Relaxed structures: Bi2S2Te

In Bi2S2Te, one Bi atom in 14 (next to 3 S and 3 Te) was replaced by Ti or Sb. All runs used one cell of 35 atoms, in which the atoms and the lattice relaxed.

Bi2S2Te (R3m), relaxed in r2SCAN+D3(BJ) (VASP):
{"group": "R3m", "cell": {"a": 4.133, "c": 29.164}, "sites": [["Bi", "3a", 0, 0, 0.7873], ["Bi", "3a", 0, 0, 0.997], ["S", "3a", 0, 0, 0.1679], ["S", "3a", 0, 0, 0.3934], ["Te", "3a", 0, 0, 0.6012]]}

Bi2S2Te (R3m), relaxed in rev-vdW-DF2 (VASP):
{"group": "R3m", "cell": {"a": 4.153, "c": 28.841}, "sites": [["Bi", "3a", 0, 0, 0.788], ["Bi", "3a", 0, 0, 0.9962], ["S", "3a", 0, 0, 0.1701], ["S", "3a", 0, 0, 0.3935], ["Te", "3a", 0, 0, 0.599]]}

Bi2S2Te (R3m), relaxed in vdW-DF2 (VASP):
{"group": "R3m", "cell": {"a": 4.312, "c": 30.185}, "sites": [["Bi", "3a", 0, 0, 0.7877], ["Bi", "3a", 0, 0, 0.9965], ["S", "3a", 0, 0, 0.1675], ["S", "3a", 0, 0, 0.3935], ["Te", "3a", 0, 0, 0.6016]]}

Ti substituting for Bi (next to 3 S and 3 Te) in Bi2S2Te (R3m), 1 in 14, spin-polarized, relaxed in rev-vdW-DF2 (VASP):
{"group": "R3", "cell": {"a": 10.996, "c": 28.552}, "sites": [["Bi", "3a", 0, 0, 0.7873], ["Bi", "9b", 0.0509, 0.8104, 0.6616], ["Bi", "9b", 0.0531, 0.8156, 0.4535], ["Bi", "9b", 0.1414, 0.426, 0.9946], ["Bi", "9b", 0.145, 0.4273, 0.7885], ["S", "3a", 0, 0, 0.1715], ["S", "3a", 0, 0, 0.393], ["S", "9b", 0.0403, 0.8344, 0.0545], ["S", "9b", 0.0457, 0.8071, 0.8363], ["S", "9b", 0.1409, 0.427, 0.3938], ["S", "9b", 0.1412, 0.434, 0.1693], ["Te", "3a", 0, 0, 0.5985], ["Te", "9b", 0.0503, 0.8103, 0.2646], ["Te", "9b", 0.1646, 0.4556, 0.606], ["Ti", "3a", 0, 0, 0.0089]]}

Ti substituting for Bi (next to 3 S and 3 Te) in Bi2S2Te (R3m), 1 in 14, spin-polarized, relaxed in vdW-DF2 (VASP):
{"group": "R3", "cell": {"a": 11.431, "c": 29.944}, "sites": [["Bi", "3a", 0, 0, 0.7869], ["Bi", "9b", 0.0526, 0.8111, 0.6606], ["Bi", "9b", 0.0605, 0.8221, 0.4537], ["Bi", "9b", 0.1401, 0.4253, 0.9944], ["Bi", "9b", 0.1459, 0.4264, 0.7886], ["S", "3a", 0, 0, 0.1692], ["S", "3a", 0, 0, 0.3946], ["S", "9b", 0.038, 0.8364, 0.0536], ["S", "9b", 0.0468, 0.8091, 0.8335], ["S", "9b", 0.1393, 0.4312, 0.1674], ["S", "9b", 0.1399, 0.4239, 0.3943], ["Te", "3a", 0, 0, 0.6003], ["Te", "9b", 0.0503, 0.81, 0.2672], ["Te", "9b", 0.1633, 0.4554, 0.6081], ["Ti", "3a", 0, 0, 0.0127]]}

Sb substituting for Bi (next to 3 S and 3 Te) in Bi2S2Te (R3m), 1 in 14, relaxed in r2SCAN+D3(BJ) (VASP):
{"group": "R3", "cell": {"a": 10.922, "c": 29.121}, "sites": [["Bi", "3a", 0, 0, 0.2128], ["Bi", "9b", 0.0462, 0.2375, 0.8797], ["Bi", "9b", 0.0497, 0.2384, 0.6692], ["Bi", "9b", 0.1398, 0.7119, 0.2126], ["Bi", "9b", 0.1421, 0.7134, 0.0027], ["S", "3a", 0, 0, 0.6067], ["S", "3a", 0, 0, 0.8324], ["S", "9b", 0.0482, 0.2403, 0.4985], ["S", "9b", 0.049, 0.2383, 0.2735], ["S", "9b", 0.1405, 0.7149, 0.6068], ["S", "9b", 0.1437, 0.7159, 0.8321], ["Sb", "3a", 0, 0, 0.0057], ["Te", "3a", 0, 0, 0.3991], ["Te", "9b", 0.0463, 0.2326, 0.0648], ["Te", "9b", 0.1439, 0.7157, 0.3988]]}

Sb substituting for Bi (next to 3 S and 3 Te) in Bi2S2Te (R3m), 1 in 14, relaxed in rev-vdW-DF2 (VASP):
{"group": "R3", "cell": {"a": 10.971, "c": 28.808}, "sites": [["Bi", "3a", 0, 0, 0.2121], ["Bi", "9b", 0.0469, 0.2377, 0.8789], ["Bi", "9b", 0.0493, 0.2385, 0.6702], ["Bi", "9b", 0.141, 0.7127, 0.212], ["Bi", "9b", 0.1423, 0.7139, 0.0037], ["S", "3a", 0, 0, 0.6064], ["S", "3a", 0, 0, 0.83], ["S", "9b", 0.0471, 0.239, 0.4964], ["S", "9b", 0.0486, 0.2386, 0.2733], ["S", "9b", 0.1423, 0.7143, 0.6069], ["S", "9b", 0.1434, 0.7153, 0.8299], ["Sb", "3a", 0, 0, 0.0049], ["Te", "3a", 0, 0, 0.4013], ["Te", "9b", 0.0463, 0.2323, 0.0669], ["Te", "9b", 0.1438, 0.7157, 0.4012]]}

Sb substituting for Bi (next to 3 S and 3 Te) in Bi2S2Te (R3m), 1 in 14, relaxed in vdW-DF2 (VASP):
{"group": "R3", "cell": {"a": 11.398, "c": 30.172}, "sites": [["Bi", "3a", 0, 0, 0.7874], ["Bi", "9b", 0.0431, 0.8037, 0.4544], ["Bi", "9b", 0.0461, 0.8085, 0.6637], ["Bi", "9b", 0.1406, 0.4291, 0.7877], ["Bi", "9b", 0.1451, 0.4287, 0.9973], ["S", "3a", 0, 0, 0.167], ["S", "3a", 0, 0, 0.3932], ["S", "9b", 0.0498, 0.8048, 0.0605], ["S", "9b", 0.05, 0.8107, 0.8341], ["S", "9b", 0.1412, 0.4247, 0.1679], ["S", "9b", 0.145, 0.4291, 0.3932], ["Sb", "3a", 0, 0, 0.9916], ["Te", "3a", 0, 0, 0.6015], ["Te", "9b", 0.0487, 0.8105, 0.2684], ["Te", "9b", 0.1456, 0.4323, 0.6018]]}
